Relaxed structures: Y3AlN

In Y3AlN, one Al atom in 8 was replaced by Si, In or Sn. All runs used one cell of 40 atoms, in which the atoms and the lattice relaxed.

Y3AlN (Pm-3m), relaxed in r2SCAN+SOC:
{"group": "Pm-3m", "cell": {"a": 4.769}, "sites": [["Al", "1a", 0, 0, 0], ["N", "1b", 0.5, 0.5, 0.5], ["Y", "3c", 0, 0.5, 0.5]]}

Y3AlN (Pm-3m), relaxed in HISS:
{"group": "Pm-3m", "cell": {"a": 4.757}, "sites": [["Al", "1a", 0, 0, 0], ["N", "1b", 0.5, 0.5, 0.5], ["Y", "3c", 0, 0.5, 0.5]]}

Si substituting for Al in Y3AlN (Pm-3m), 1 in 8, relaxed in r2SCAN:
{"group": "Pm-3m", "cell": {"a": 9.516}, "sites": [["Al", "1b", 0.5, 0.5, 0.5], ["Al", "3c", 0, 0.5, 0.5], ["Al", "3d", 0, 0, 0.5], ["N", "8g", 0.2496, 0.2496, 0.2496], ["Si", "1a", 0, 0, 0], ["Y", "12i", 0, 0.2488, 0.2488], ["Y", "12j", 0.2499, 0.2499, 0.5]]}

Si substituting for Al in Y3AlN (Pm-3m), 1 in 8, relaxed in PBEsol:
{"group": "Pm-3m", "cell": {"a": 9.428}, "sites": [["Al", "1b", 0.5, 0.5, 0.5], ["Al", "3c", 0, 0.5, 0.5], ["Al", "3d", 0, 0, 0.5], ["N", "8g", 0.2497, 0.2497, 0.2497], ["Si", "1a", 0, 0, 0], ["Y", "12i", 0, 0.2483, 0.2483], ["Y", "12j", 0.2498, 0.2498, 0.5]]}

Si substituting for Al in Y3AlN (Pm-3m), 1 in 8, relaxed in r2SCAN+SOC:
{"group": "Pm-3m", "cell": {"a": 9.516}, "sites": [["Al", "1b", 0.5, 0.5, 0.5], ["Al", "3c", 0, 0.5, 0.5], ["Al", "3d", 0, 0, 0.5], ["N", "8g", 0.2496, 0.2496, 0.2496], ["Si", "1a", 0, 0, 0], ["Y", "12i", 0, 0.2488, 0.2488], ["Y", "12j", 0.2499, 0.2499, 0.5]]}

Si substituting for Al in Y3AlN (Pm-3m), 1 in 8, relaxed in HSE06:
{"group": "Pm-3m", "cell": {"a": 9.497}, "sites": [["Al", "1b", 0.5, 0.5, 0.5], ["Al", "3c", 0, 0.5, 0.5], ["Al", "3d", 0, 0, 0.5], ["N", "8g", 0.2496, 0.2496, 0.2496], ["Si", "1a", 0, 0, 0], ["Y", "12i", 0, 0.2484, 0.2484], ["Y", "12j", 0.2501, 0.2501, 0.5]]}

Si substituting for Al in Y3AlN (Pm-3m), 1 in 8, relaxed in HISS:
{"group": "Pm-3m", "cell": {"a": 9.491}, "sites": [["Al", "1b", 0.5, 0.5, 0.5], ["Al", "3c", 0, 0.5, 0.5], ["Al", "3d", 0, 0, 0.5], ["N", "8g", 0.2495, 0.2495, 0.2495], ["Si", "1a", 0, 0, 0], ["Y", "12i", 0, 0.2485, 0.2485], ["Y", "12j", 0.2501, 0.2501, 0.5]]}

In substituting for Al in Y3AlN (Pm-3m), 1 in 8, relaxed in r2SCAN:
{"group": "Pm-3m", "cell": {"a": 9.548}, "sites": [["Al", "1b", 0.5, 0.5, 0.5], ["Al", "3c", 0, 0.5, 0.5], ["Al", "3d", 0, 0, 0.5], ["In", "1a", 0, 0, 0], ["N", "8g", 0.2501, 0.2501, 0.2501], ["Y", "12i", 0, 0.252, 0.252], ["Y", "12j", 0.2498, 0.2498, 0.5]]}

In substituting for Al in Y3AlN (Pm-3m), 1 in 8, relaxed in PBEsol:
{"group": "Pm-3m", "cell": {"a": 9.459}, "sites": [["Al", "1b", 0.5, 0.5, 0.5], ["Al", "3c", 0, 0.5, 0.5], ["Al", "3d", 0, 0, 0.5], ["In", "1a", 0, 0, 0], ["N", "8g", 0.2501, 0.2501, 0.2501], ["Y", "12i", 0, 0.2517, 0.2517], ["Y", "12j", 0.25, 0.25, 0.5]]}

In substituting for Al in Y3AlN (Pm-3m), 1 in 8, relaxed in r2SCAN+SOC:
{"group": "Pm-3m", "cell": {"a": 9.547}, "sites": [["Al", "1b", 0.5, 0.5, 0.5], ["Al", "3c", 0, 0.5, 0.5], ["Al", "3d", 0, 0, 0.5], ["In", "1a", 0, 0, 0], ["N", "8g", 0.2501, 0.2501, 0.2501], ["Y", "12i", 0, 0.252, 0.252], ["Y", "12j", 0.2498, 0.2498, 0.5]]}

In substituting for Al in Y3AlN (Pm-3m), 1 in 8, relaxed in HSE06:
{"group": "Pm-3m", "cell": {"a": 9.53}, "sites": [["Al", "1b", 0.5, 0.5, 0.5], ["Al", "3c", 0, 0.5, 0.5], ["Al", "3d", 0, 0, 0.5], ["In", "1a", 0, 0, 0], ["N", "8g", 0.2502, 0.2502, 0.2502], ["Y", "12i", 0, 0.2521, 0.2521], ["Y", "12j", 0.2496, 0.2496, 0.5]]}

In substituting for Al in Y3AlN (Pm-3m), 1 in 8, relaxed in HISS:
{"group": "Pm-3m", "cell": {"a": 9.524}, "sites": [["Al", "1b", 0.5, 0.5, 0.5], ["Al", "3c", 0, 0.5, 0.5], ["Al", "3d", 0, 0, 0.5], ["In", "1a", 0, 0, 0], ["N", "8g", 0.2502, 0.2502, 0.2502], ["Y", "12i", 0, 0.252, 0.252], ["Y", "12j", 0.2497, 0.2497, 0.5]]}

Sn substituting for Al in Y3AlN (Pm-3m), 1 in 8, relaxed in r2SCAN:
{"group": "Pm-3m", "cell": {"a": 9.541}, "sites": [["Al", "1b", 0.5, 0.5, 0.5], ["Al", "3c", 0, 0.5, 0.5], ["Al", "3d", 0, 0, 0.5], ["N", "8g", 0.2499, 0.2499, 0.2499], ["Sn", "1a", 0, 0, 0], ["Y", "12i", 0, 0.2521, 0.2521], ["Y", "12j", 0.2502, 0.2502, 0.5]]}

Sn substituting for Al in Y3AlN (Pm-3m), 1 in 8, relaxed in PBEsol:
{"group": "Pm-3m", "cell": {"a": 9.452}, "sites": [["Al", "1b", 0.5, 0.5, 0.5], ["Al", "3c", 0, 0.5, 0.5], ["Al", "3d", 0, 0, 0.5], ["N", "8g", 0.25, 0.25, 0.25], ["Sn", "1a", 0, 0, 0], ["Y", "12i", 0, 0.2517, 0.2517], ["Y", "12j", 0.2503, 0.2503, 0.5]]}

Sn substituting for Al in Y3AlN (Pm-3m), 1 in 8, relaxed in r2SCAN+SOC:
{"group": "Pm-3m", "cell": {"a": 9.54}, "sites": [["Al", "1b", 0.5, 0.5, 0.5], ["Al", "3c", 0, 0.5, 0.5], ["Al", "3d", 0, 0, 0.5], ["N", "8g", 0.2499, 0.2499, 0.2499], ["Sn", "1a", 0, 0, 0], ["Y", "12i", 0, 0.2521, 0.2521], ["Y", "12j", 0.2502, 0.2502, 0.5]]}

Sn substituting for Al in Y3AlN (Pm-3m), 1 in 8, relaxed in HSE06:
{"group": "Pm-3m", "cell": {"a": 9.522}, "sites": [["Al", "1b", 0.5, 0.5, 0.5], ["Al", "3c", 0, 0.5, 0.5], ["Al", "3d", 0, 0, 0.5], ["N", "8g", 0.2499, 0.2499, 0.2499], ["Sn", "1a", 0, 0, 0], ["Y", "12i", 0, 0.252, 0.252], ["Y", "12j", 0.2501, 0.2501, 0.5]]}

Sn substituting for Al in Y3AlN (Pm-3m), 1 in 8, relaxed in HISS:
{"group": "Pm-3m", "cell": {"a": 9.516}, "sites": [["Al", "1b", 0.5, 0.5, 0.5], ["Al", "3c", 0, 0.5, 0.5], ["Al", "3d", 0, 0, 0.5], ["N", "8g", 0.2499, 0.2499, 0.2499], ["Sn", "1a", 0, 0, 0], ["Y", "12i", 0, 0.252, 0.252], ["Y", "12j", 0.2502, 0.2502, 0.5]]}
